Relaxed structures from a DFT study of these cases:
- Ti on Zn's site with added H near the interface of amorphous Al2O3 on amorphous InGaZn4O7
- Ti on Zn's site near the interface of amorphous Al2O3 on amorphous InGaZn4O7

They can include metastable forms and reference structures, such as a clean host or a free molecule. Learned potentials proposed many of the starting structures, and made any amorphous part.

A periodic cell (Al52Ga11HIn11O155TiZn43, charge +3), relaxed in HSE06:
274
Lattice="11 0 0 0 11 0 0 0 25.5228" pbc="T T T"
O 2.196 0.319 0.022
Al 3.634 1.354 0.026
Zn 3.591 4.387 0.027
O 5.543 3.902 0.149
Zn 0.578 1.35 0.187
O 8.569 7.754 0.196
Al 10.71 4.597 0.329
Zn 2.304 6.939 0.299
Zn 10.542 7.905 0.385
Zn 5.112 8.654 0.371
Ga 6.667 0.512 0.492
In 7.565 5.835 0.606
O 7.021 9.741 0.593
O 3.218 8.823 0.767
Zn 8.633 2.349 1.374
O 3.023 5.612 1.432
O 6.051 7.207 1.431
O 3.979 1.9 1.682
O 10.44 1.599 1.834
O 7.781 4.046 2.043
O 6.888 1.399 2.097
O 10.877 4.51 2.119
O 0.866 7.628 2.096
In 7.751 8.468 2.134
In 5.737 3.231 2.235
Zn 4.482 6.548 2.363
Zn 1.372 5.741 2.548
Zn 2.36 8.902 2.583
O 8.759 6.676 2.667
Zn 10.665 10.944 2.785
Ga 3.067 1 3.011
O 9.519 9.402 3.02
O 1.68 10.722 3.024
Zn 0.349 2.843 3.156
O 4.932 4.92 3.319
Zn 10.468 7.693 3.485
In 8.943 4.856 3.635
O 3.805 7.926 3.626
O 6.952 9.559 3.708
O 4.407 0.034 3.828
Zn 6.333 0.643 3.812
O 2.196 2.471 3.815
O 5.508 2.549 4.364
Zn 5.22 9.023 4.44
O 1.951 5.5 4.454
In 3.467 3.922 4.574
O 10.223 3.471 4.697
Ga 8.654 10.008 4.66
O 10.287 0.188 4.821
O 0.999 8.453 4.847
Zn 5.778 5.798 4.857
Zn 1.118 10.426 5.008
Zn 2.658 7.316 5.097
O 9.96 6.409 5.151
O 7.592 5.049 5.297
O 7.655 0.438 5.372
Zn 4.243 0.586 5.677
O 6.39 7.395 5.702
In 0.384 4.904 5.76
Zn 9.4 1.565 5.935
Ga 8.179 6.895 5.959
O 8.932 8.714 5.985
In 6.427 3.268 6.131
O 4.617 4.711 6.079
O 2.391 0.284 6.206
O 4.914 9.75 6.237
In 10.852 8.058 6.544
O 1.741 3.647 6.741
Zn 6.541 10.784 6.83
O 3.307 7.644 6.907
O 5.37 1.472 7.041
Zn 1.459 1.731 6.963
O 8.187 2.534 7.135
Zn 5.344 8.094 7.285
Zn 2.909 9.611 7.335
O 0.515 6.25 7.497
O 10.678 1.469 7.618
O 0.913 9.335 7.718
O 8.616 6.854 7.871
Zn 4.609 5.172 7.973
O 6.154 4.014 8.155
Zn 2.261 6.877 8.308
O 6.669 9.609 8.374
Zn 4.165 1.253 8.547
Zn 9.68 2.896 8.531
Ga 1.921 3.883 8.577
Zn 0.088 10.822 8.577
Zn 6.931 2.331 8.711
Zn 7.251 5.523 8.672
O 5.642 6.744 8.751
Zn 10.192 5.774 8.94
O 2.521 2.177 8.958
O 3.819 10.346 8.954
In 8.235 8.548 9.064
O 3.08 5.155 9.191
O 0.314 4.073 9.434
O 8.727 4.518 9.416
O 9.512 10.087 9.655
O 5.652 1.425 9.918
O 8.541 2.043 10.036
O 2.389 7.709 10.009
Zn 5.649 10.324 9.953
O 1.132 0.034 10.271
O 10.381 7.032 10.538
Zn 5.455 7.141 10.621
In 2.768 9.662 10.646
Ga 8.524 0.355 10.677
O 7.614 7.278 10.724
In 2.144 1.726 11.018
Ga 8.355 3.647 11.092
Ga 1.113 7.254 11.195
O 4.781 8.884 11.175
O 7.155 10.332 11.234
Zn 3.421 5.078 11.292
Ga 5.371 2.442 11.406
O 6.549 3.889 11.351
Zn 0.291 4.375 11.388
Zn 10.812 10.105 11.364
O 3.683 3.164 11.58
O 3.444 0.278 11.847
Ti 8.956 6.95 11.828
O 9.471 4.99 11.914
O 0.598 2.612 12.105
O 1.616 5.698 12.089
O 1.091 8.864 12.064
H 5.039 9.017 12.093
O 9.556 0.286 12.241
O 4.869 6.094 12.18
O 9.316 8.509 12.7
O 8.423 2.629 12.845
Zn 6.48 5.214 12.796
Zn 7.954 9.933 12.945
O 5.619 1.581 13.13
Ga 10.123 1.921 13.128
Al 4.085 0.495 13.454
O 8.01 6.297 13.558
Zn 0.021 8.575 13.729
Zn 9.578 5.157 13.928
O 2.809 7.455 13.91
Al 1.805 5.984 14.029
Ga 7.086 2.389 14.104
Zn 4.275 3.229 14.099
Zn 4.63 6.841 14.109
Zn 1.521 2.607 14.187
O 2.687 4.404 14.211
O 0.056 6.633 14.155
O 0.199 1.107 14.305
O 3.173 1.644 14.309
O 6.189 4.044 14.348
O 6.115 8.091 14.315
O 10.487 3.604 14.407
O 4.18 9.95 14.355
O 7.18 10.465 14.587
Al 2.803 8.891 14.933
O 1.194 9.594 14.876
Al 7.561 7.316 15.045
Al 5.736 9.642 15.286
Al 0.31 10.972 15.568
O 7.772 1.802 15.701
O 9.123 7.757 15.823
O 4.349 5.752 15.857
O 1.621 5.901 15.902
O 9.658 10.362 15.926
Al 8.052 0.097 15.976
Al 0.006 6.705 16.02
Al 10.723 3.714 16.139
Al 2.846 4.455 16.105
Al 5.902 4.685 16.106
O 1.466 3.199 16.234
O 4.59 3.261 16.172
O 6.895 6.262 16.262
O 9.979 5.339 16.497
O 5.348 0.102 16.555
O 3.177 8.324 16.562
O 6.539 8.889 16.73
O 7.375 4.036 16.991
Al 9.727 8.943 16.995
O 0.842 0.529 17.053
Al 4.829 1.75 17.104
O 0.314 8.143 17.074
O 9.826 2.777 17.249
Al 3.568 6.52 17.418
Al 1.602 1.958 17.536
Al 8.469 5.306 17.532
Al 7.946 2.405 17.553
O 7.745 0.095 17.737
O 3.075 4.777 17.843
Al 1.901 8.609 17.847
O 3.274 1.491 17.908
Al 6.469 7.464 17.859
Al 6.113 10.259 18.022
O 6.139 2.285 18.204
O 5.086 6.479 18.378
O 7.813 6.586 18.578
O 2.473 7.183 18.63
O 9.449 9.425 18.669
O 2.227 10.026 18.796
O 1.101 2.969 18.878
Al 10.19 3.06 19.11
O 9.189 4.568 19.066
O 5.933 8.796 19.059
Al 3.344 0.313 19.24
O 8.772 1.907 19.154
O 5.1 0.116 19.339
Al 8.965 0.149 19.286
Al 2.525 4.205 19.423
Al 5.746 3.089 19.713
O 3.941 3.135 20.047
O 6.482 4.678 20.037
O 1.173 5.284 20.055
Al 5.228 5.919 20.079
O 0.742 8.406 20.084
Al 10.011 8.499 20.061
O 10.679 0.245 20.243
Al 8.229 5.604 20.159
Al 2.057 6.949 20.336
Al 1.192 10.133 20.405
O 9.357 6.989 20.469
O 3.595 5.599 20.611
Al 5.032 8.649 20.586
O 7.744 10.782 20.555
O 2.447 0.415 20.761
Al 6.108 0.358 20.909
O 10.574 3.017 20.928
O 3.302 8.35 20.969
O 5.872 2.08 21.142
O 5.867 7.165 21.172
Al 0.621 4.342 21.411
O 9.538 9.186 21.64
Al 10.76 1.416 21.666
O 5.296 9.981 21.672
Al 4.206 2.662 21.824
O 2.243 3.741 22.041
O 8.403 5.536 22.021
O 1.849 6.633 22.127
Al 9.041 7.289 22.191
Al 8.41 10.473 22.225
O 0.961 10.066 22.329
O 9.244 1.115 22.505
Al 3.313 5.349 22.5
Al 2.359 0.32 22.559
Al 2.98 8.084 22.74
O 3.955 1.159 22.75
O 4.731 4.099 22.792
O 1.078 1.613 22.927
O 6.839 0.337 22.965
O 10.829 4.793 22.95
O 7.649 7.931 23.009
O 4.224 6.852 23.145
Al 5.987 7.23 23.075
Al 8.993 4.569 23.331
O 10.448 7.489 23.273
O 7.582 3.382 23.39
Al 10.629 9.311 23.355
Al 5.069 10.575 23.388
Al 7.914 1.661 23.529
O 3.261 9.861 23.488
Al 0.835 6.354 23.638
Al 1.659 3.27 23.767
O 8.969 9.942 23.889
Al 6.06 4.217 23.97
O 2.307 5.102 24.079
O 5.78 8.879 24.095
O 6.537 5.883 24.195
O 1.944 7.879 24.202
Al 7.712 8.886 24.558
O 3.027 2.738 24.753
Al 2.131 9.578 25.003
O 5.066 0.421 25.079
O 0.411 3.172 25.098
O 9.099 4.753 25.113
O 0.31 9.551 25.064
O 8.032 1.481 25.257
O 0.378 6.157 25.415

A periodic cell (Al52Ga11HIn11O155TiZn43, charge +3), relaxed in HSE06:
274
Lattice="11 0 0 0 11 0 0 0 25.5228" pbc="T T T"
O 2.201 0.308 0.023
Al 3.638 1.342 0.016
Zn 3.595 4.361 0.04
O 5.544 3.893 0.149
Zn 0.576 1.336 0.166
Zn 2.359 6.887 0.225
O 8.576 7.755 0.207
Al 10.707 4.598 0.324
Zn 10.557 7.907 0.402
Zn 5.115 8.66 0.37
Ga 6.674 0.509 0.479
In 7.566 5.841 0.609
O 7.022 9.737 0.594
O 3.218 8.801 0.756
Zn 8.642 2.346 1.362
O 3.022 5.604 1.431
O 6.052 7.212 1.433
O 3.984 1.896 1.671
O 10.447 1.594 1.825
O 7.788 4.042 2.034
O 6.898 1.395 2.084
O 10.87 4.509 2.119
O 0.843 7.632 2.111
In 7.754 8.471 2.138
In 5.75 3.221 2.222
Zn 4.48 6.548 2.354
Zn 1.366 5.754 2.529
Zn 2.349 8.888 2.558
O 8.744 6.676 2.689
Zn 10.67 10.941 2.775
Ga 3.069 0.992 2.991
O 9.523 9.403 3.026
O 1.685 10.713 3.015
Zn 0.357 2.835 3.145
O 4.937 4.91 3.292
Zn 10.46 7.69 3.497
In 8.958 4.838 3.619
O 3.8 7.926 3.613
O 6.96 9.577 3.703
O 4.407 0.031 3.817
Zn 6.341 0.647 3.797
O 2.202 2.46 3.805
O 5.524 2.543 4.346
O 1.955 5.496 4.44
Zn 5.214 9.039 4.392
In 3.474 3.919 4.546
O 10.233 3.456 4.695
Ga 8.671 10.016 4.661
O 10.304 0.194 4.819
Zn 5.811 5.77 4.815
O 1.004 8.457 4.863
Zn 1.126 10.426 4.993
O 9.979 6.406 5.143
Zn 2.655 7.313 5.082
O 7.68 0.463 5.346
O 7.614 5.021 5.288
O 6.423 7.383 5.628
Zn 4.23 0.567 5.666
In 0.396 4.894 5.752
Zn 9.422 1.582 5.929
Ga 8.202 6.881 5.921
O 4.632 4.705 6.044
O 8.945 8.718 5.994
In 6.44 3.243 6.119
O 2.388 0.253 6.228
O 4.944 9.745 6.212
In 10.868 8.046 6.554
O 1.738 3.624 6.731
Zn 6.56 10.801 6.782
O 3.3 7.659 6.895
O 5.357 1.464 7.013
Zn 1.458 1.707 6.991
O 8.197 2.524 7.143
Zn 5.347 8.072 7.181
Zn 2.899 9.604 7.352
O 0.537 6.234 7.498
O 10.676 1.442 7.639
O 8.656 6.82 7.832
O 0.905 9.297 7.784
Zn 4.621 5.169 7.926
O 6.16 4.01 8.133
Zn 2.27 6.894 8.316
O 6.745 9.645 8.33
Zn 4.16 1.301 8.523
Zn 9.693 2.852 8.575
Ga 1.925 3.883 8.56
Zn 7.299 5.49 8.611
O 5.697 6.753 8.618
Zn 0.068 10.802 8.615
Zn 6.976 2.363 8.734
O 2.506 2.166 8.94
Zn 10.223 5.736 8.952
In 8.297 8.536 8.977
O 3.865 10.345 8.962
O 3.096 5.162 9.138
O 8.741 4.479 9.423
O 0.34 4.065 9.454
O 9.475 10.085 9.701
Zn 5.699 10.433 9.773
O 5.652 1.464 9.889
O 2.466 7.706 10.038
O 8.52 2.002 10.083
O 1.154 0.02 10.28
O 10.419 7.022 10.524
Zn 5.539 7.177 10.45
O 7.647 7.301 10.651
In 2.806 9.668 10.662
Ga 8.464 0.311 10.77
In 2.142 1.728 11.022
Ga 8.363 3.631 11.129
Zn 3.437 5.081 11.222
Ga 1.145 7.258 11.199
O 7.022 10.318 11.284
Ga 5.369 2.451 11.411
O 6.557 3.881 11.364
Zn 0.329 4.386 11.422
O 4.805 8.776 11.395
Zn 10.813 10.113 11.386
O 3.676 3.17 11.513
H 5.521 9.381 11.663
O 3.491 0.283 11.81
Ti 8.965 6.941 11.79
O 9.496 4.994 11.905
O 4.936 6.111 11.97
O 0.582 2.602 12.093
O 1.676 5.71 12.086
O 1.105 8.868 12.06
O 9.553 0.268 12.259
O 9.31 8.492 12.675
Zn 6.422 5.21 12.827
O 8.43 2.631 12.878
Zn 7.756 9.712 13.02
O 5.609 1.597 13.13
Ga 10.12 1.893 13.123
Zn 4.708 7.639 13.203
Al 4.086 0.502 13.436
O 8.009 6.288 13.522
Zn 0.023 8.58 13.73
Zn 9.619 5.198 13.919
O 2.916 7.505 13.884
Ga 7.085 2.382 14.136
Zn 4.273 3.216 14.142
Al 1.938 6.012 14.066
O 6.337 8.336 14.085
O 3.135 1.637 14.249
Zn 1.506 2.652 14.196
O 2.693 4.387 14.227
O 0.14 6.651 14.169
O 0.198 1.132 14.324
O 10.513 3.644 14.419
O 6.177 4.04 14.357
O 4.206 9.954 14.354
O 7.192 10.659 14.598
O 1.218 9.603 14.866
Al 7.558 7.344 14.986
Al 2.829 8.893 14.98
Al 5.777 9.773 15.282
Al 0.339 10.981 15.571
O 7.803 1.881 15.762
O 9.093 7.798 15.783
O 1.694 5.94 15.93
O 9.682 10.386 15.932
Al 8.11 0.173 16
O 4.292 5.677 15.989
Al 0.09 6.718 16.026
Al 10.755 3.754 16.146
Al 5.861 4.761 16.089
O 4.58 3.222 16.169
Al 2.903 4.436 16.155
O 6.763 6.367 16.166
O 1.477 3.216 16.263
O 10.036 5.39 16.524
O 5.334 0.14 16.561
O 3.166 8.358 16.601
O 6.461 8.899 16.675
O 7.37 4.145 16.989
Al 9.714 8.947 16.978
O 0.851 0.554 17.057
Al 4.834 1.765 17.142
O 0.31 8.163 17.068
O 9.82 2.875 17.269
Al 3.541 6.472 17.445
Al 1.609 1.976 17.561
Al 7.944 2.514 17.553
Al 8.556 5.303 17.575
O 7.737 0.042 17.736
Al 6.432 7.444 17.786
O 3.276 1.502 17.942
O 3.037 4.727 17.919
Al 1.899 8.612 17.862
Al 6.102 10.245 18
O 6.159 2.33 18.216
O 5.06 6.499 18.417
O 7.804 6.59 18.519
O 2.434 7.167 18.636
O 9.464 9.431 18.661
O 2.211 10.028 18.816
O 1.085 2.94 18.928
O 5.945 8.791 19.038
O 8.775 1.904 19.119
Al 10.193 3.06 19.135
O 9.183 4.574 19.118
O 5.102 0.121 19.327
Al 8.952 0.145 19.265
Al 3.338 0.309 19.253
Al 2.509 4.182 19.49
Al 5.747 3.101 19.733
O 3.947 3.117 20.094
O 6.472 4.694 20.058
O 1.143 5.281 20.078
Al 5.205 5.926 20.091
O 0.728 8.403 20.108
Al 9.999 8.512 20.061
Al 8.186 5.627 20.163
O 10.675 0.247 20.252
Al 2.033 6.943 20.341
Al 1.182 10.136 20.414
O 9.299 7.019 20.457
O 3.579 5.583 20.634
Al 5.039 8.644 20.564
O 7.752 10.785 20.556
O 2.449 0.41 20.777
Al 6.113 0.349 20.886
O 10.544 3.016 20.959
O 3.309 8.338 20.962
O 5.899 2.072 21.151
O 5.865 7.165 21.18
Al 0.586 4.347 21.431
O 9.535 9.189 21.649
Al 10.757 1.41 21.675
O 5.3 9.978 21.658
Al 4.246 2.639 21.845
O 8.396 5.549 22.025
O 2.207 3.758 22.054
O 1.841 6.635 22.135
Al 9.029 7.301 22.189
Al 8.408 10.475 22.23
O 0.957 10.068 22.341
O 9.242 1.113 22.514
Al 3.299 5.344 22.509
Al 2.359 0.314 22.568
Al 2.978 8.082 22.73
O 3.964 1.148 22.765
O 4.723 4.089 22.807
O 1.078 1.607 22.941
O 6.84 0.329 22.974
O 10.81 4.809 22.969
O 7.642 7.933 23.019
Al 5.98 7.234 23.078
O 4.217 6.848 23.155
Al 8.979 4.581 23.334
O 10.435 7.493 23.275
O 7.575 3.387 23.39
Al 10.624 9.313 23.362
Al 5.075 10.566 23.38
Al 7.908 1.664 23.523
O 3.263 9.854 23.484
Al 0.815 6.361 23.636
Al 1.654 3.265 23.77
O 8.969 9.943 23.898
Al 6.058 4.22 23.975
O 2.309 5.107 24.098
O 5.776 8.879 24.095
O 6.532 5.886 24.203
O 1.931 7.885 24.191
Al 7.716 8.884 24.564
O 3.023 2.728 24.751
Al 2.13 9.569 25
O 5.069 0.409 25.079
O 0.409 3.17 25.101
O 9.092 4.755 25.118
O 0.309 9.555 25.073
O 8.036 1.483 25.249
O 0.381 6.159 25.42

A periodic cell (Al52Ga11HIn11O155TiZn43, charge +1), relaxed in HSE06:
274
Lattice="11 0 0 0 11 0 0 0 25.5228" pbc="T T T"
Al 3.63 1.337 0.04
Zn 3.588 4.394 0.029
Zn 0.568 1.331 0.166
O 5.526 3.868 0.153
O 8.575 7.767 0.166
Al 10.695 4.584 0.323
Zn 2.254 6.973 0.363
Zn 10.526 7.902 0.383
Zn 5.108 8.636 0.367
Ga 6.654 0.486 0.49
In 7.583 5.828 0.647
O 7.013 9.72 0.579
O 3.222 8.841 0.775
Zn 8.649 2.254 1.402
O 3.021 5.613 1.418
O 6.029 7.206 1.417
O 3.996 1.814 1.706
O 10.466 1.527 1.829
O 7.799 3.939 2.017
O 6.894 1.331 2.102
O 10.891 4.46 2.112
O 0.924 7.587 2.091
In 7.774 8.441 2.111
In 5.752 3.17 2.232
Zn 4.488 6.519 2.369
O 8.649 6.553 2.516
Zn 1.4 5.678 2.564
Zn 2.424 8.879 2.616
Zn 10.735 10.874 2.798
O 9.572 9.325 2.982
Ga 3.115 0.928 3.071
Zn 0.389 2.762 3.144
O 1.72 10.663 3.066
O 4.882 4.842 3.262
Zn 10.554 7.678 3.505
In 9.002 4.769 3.551
O 3.861 7.907 3.649
O 7.017 9.56 3.667
Zn 6.346 0.621 3.849
O 2.22 2.409 3.814
O 4.441 10.948 3.888
O 5.542 2.52 4.335
O 1.997 5.438 4.443
Zn 5.367 8.92 4.482
In 3.492 3.829 4.617
Ga 8.684 9.978 4.638
O 10.262 3.367 4.671
O 10.316 0.125 4.809
Zn 5.811 5.65 4.751
O 10.004 6.292 4.934
O 0.994 8.374 4.857
Zn 2.657 7.271 5.069
Zn 1.104 10.336 5.113
O 7.614 4.92 5.175
O 7.721 0.441 5.342
O 6.419 7.284 5.499
In 0.403 4.83 5.722
Zn 4.292 0.369 5.765
Ga 8.208 6.718 5.813
Zn 9.469 1.589 5.902
O 8.942 8.583 5.866
In 6.467 3.179 6.145
O 4.676 4.648 6.071
O 2.427 0.21 6.233
O 5.286 9.692 6.326
In 10.815 7.961 6.559
O 1.787 3.597 6.704
O 3.319 7.71 6.851
Zn 6.696 10.935 6.945
O 5.3 1.486 6.993
Zn 1.514 1.671 7.024
O 8.237 2.522 7.105
Zn 5.34 7.902 7.118
O 0.589 6.194 7.408
Zn 2.806 9.574 7.462
O 10.701 1.492 7.619
O 8.738 6.513 7.598
O 0.829 9.399 7.563
Zn 4.654 4.979 7.999
O 6.197 3.859 8.195
Zn 2.336 6.796 8.232
Zn 7.314 5.425 8.549
In 8.021 8.671 8.52
Zn 4.176 1.301 8.558
Zn 9.623 2.878 8.572
Ga 1.887 3.876 8.55
O 5.672 6.625 8.569
Zn 0.047 10.822 8.578
O 7.152 0.01 8.841
Zn 6.937 2.129 8.784
O 2.494 2.177 8.939
Zn 10.164 5.761 8.899
O 3.837 10.369 8.92
O 3.09 5.13 9.128
O 0.31 4.113 9.422
O 8.713 4.498 9.486
O 9.58 9.953 9.609
O 2.301 7.741 9.869
O 5.459 1.505 10.083
O 8.551 2.035 10.139
Zn 5.536 10.466 10.103
O 1.162 0.007 10.239
Ga 8.415 0.2 10.344
Zn 5.502 7.271 10.365
O 10.371 6.991 10.496
In 2.811 9.637 10.665
O 7.538 7.353 10.854
In 2.123 1.72 11.009
Ga 1.092 7.247 11.114
Ga 8.325 3.652 11.158
O 4.755 8.884 11.16
H 7.232 9.202 11.181
Zn 10.766 9.991 11.231
Zn 3.412 5.15 11.259
Zn 0.277 4.424 11.399
O 7.17 10.151 11.404
Ga 5.29 2.583 11.503
O 6.537 3.936 11.472
O 3.579 3.246 11.599
Ti 8.937 6.979 11.795
O 3.423 0.303 11.857
O 9.464 5.017 11.941
O 4.895 6.206 11.934
O 0.528 2.61 12.037
O 1.125 8.852 12
O 9.482 0.217 12.072
O 1.644 5.75 12.08
O 9.401 8.517 12.709
Zn 6.377 5.366 12.843
Ga 10.083 1.761 12.918
O 8.457 2.648 12.935
Zn 4.718 7.93 12.966
Zn 8.195 10.018 13.128
O 5.554 1.683 13.223
Al 4.019 0.567 13.467
O 8.016 6.336 13.582
Zn 0.131 8.597 13.693
Zn 9.621 5.256 13.923
O 2.957 7.58 13.866
Zn 4.239 3.245 14.147
Al 1.987 6.089 14.078
Ga 7.088 2.482 14.166
Zn 1.406 2.756 14.161
O 0.206 6.715 14.245
O 6.238 8.32 14.168
O 0.069 1.198 14.293
O 3.025 1.698 14.254
O 2.712 4.463 14.26
O 6.189 4.13 14.375
O 4.202 10.032 14.371
O 10.657 3.841 14.478
O 7.243 10.655 14.632
O 1.25 9.686 14.841
Al 7.524 7.399 14.998
Al 2.856 8.946 14.974
Al 5.791 9.763 15.247
Al 0.34 0.052 15.531
O 7.771 1.921 15.804
O 9.029 7.888 15.824
Al 8.102 0.222 16.043
O 4.332 5.71 16.03
O 1.791 6.03 16.006
O 9.694 10.465 15.964
Al 5.887 4.813 16.09
Al 0.17 6.761 16.07
O 4.586 3.246 16.167
Al 10.798 3.862 16.197
Al 2.947 4.463 16.171
O 6.826 6.399 16.242
O 1.506 3.284 16.301
O 5.358 0.187 16.556
O 10.081 5.491 16.629
O 3.174 8.426 16.608
O 6.397 8.929 16.71
O 0.891 0.607 17.013
O 7.382 4.191 17.002
Al 9.719 9.005 16.975
Al 4.853 1.797 17.142
O 0.324 8.239 17.065
O 9.842 2.935 17.268
Al 3.511 6.51 17.436
Al 1.63 2.023 17.554
Al 7.963 2.584 17.559
Al 8.53 5.398 17.574
O 7.734 0.029 17.767
Al 6.418 7.486 17.814
Al 1.911 8.67 17.852
O 3.291 1.539 17.952
O 3.065 4.75 17.95
Al 6.082 10.264 17.992
O 6.172 2.366 18.228
O 5.026 6.57 18.445
O 7.77 6.629 18.594
O 2.412 7.213 18.638
O 9.483 9.451 18.678
O 2.196 10.072 18.832
O 1.093 2.956 18.946
O 8.796 1.917 19.099
Al 10.195 3.097 19.127
O 9.152 4.593 19.118
O 5.961 8.836 19.079
O 5.092 0.154 19.329
Al 8.946 0.158 19.262
Al 3.331 0.352 19.264
Al 2.515 4.203 19.509
Al 5.739 3.115 19.745
O 3.943 3.117 20.114
O 6.45 4.708 20.072
O 1.138 5.305 20.084
Al 5.192 5.946 20.09
O 0.732 8.428 20.144
Al 10.004 8.518 20.07
Al 8.175 5.645 20.176
O 10.675 0.269 20.269
Al 2.025 6.971 20.346
Al 1.176 10.161 20.43
O 9.339 7.009 20.477
O 3.572 5.586 20.642
Al 5.039 8.653 20.579
O 7.758 10.816 20.567
O 2.451 0.426 20.798
Al 6.109 0.358 20.875
O 10.53 3.042 20.96
O 3.312 8.341 20.98
O 5.901 2.079 21.162
O 5.859 7.172 21.194
Al 0.577 4.368 21.434
Al 10.75 1.438 21.679
O 9.528 9.198 21.652
O 5.293 9.999 21.66
Al 4.249 2.638 21.856
O 2.195 3.762 22.047
O 8.376 5.561 22.034
O 1.841 6.646 22.145
Al 9.039 7.306 22.2
Al 8.411 10.493 22.233
O 0.95 10.086 22.361
O 9.24 1.133 22.527
Al 3.29 5.34 22.513
Al 2.353 0.323 22.588
O 3.957 1.156 22.783
O 4.715 4.085 22.824
Al 2.985 8.071 22.751
O 1.073 1.622 22.941
O 6.841 0.329 22.988
O 10.794 4.828 22.966
O 7.64 7.938 23.012
Al 5.982 7.222 23.086
O 4.219 6.83 23.161
Al 8.966 4.589 23.339
O 10.447 7.504 23.283
O 7.567 3.386 23.398
Al 10.622 9.321 23.368
Al 5.071 10.568 23.384
Al 7.902 1.665 23.542
O 3.261 9.847 23.484
Al 0.829 6.36 23.655
Al 1.655 3.267 23.777
O 8.97 9.953 23.896
Al 6.052 4.217 23.996
O 2.286 5.09 24.088
O 5.763 8.873 24.084
O 6.537 5.881 24.216
O 1.948 7.87 24.223
Al 7.708 8.893 24.552
O 3.009 2.732 24.789
Al 2.132 9.569 25.005
O 5.057 0.406 25.076
O 0.389 3.16 25.089
O 9.088 4.754 25.114
O 0.309 9.544 25.079
O 8.022 1.462 25.261
O 0.358 6.152 25.424
O 2.187 0.311 25.507
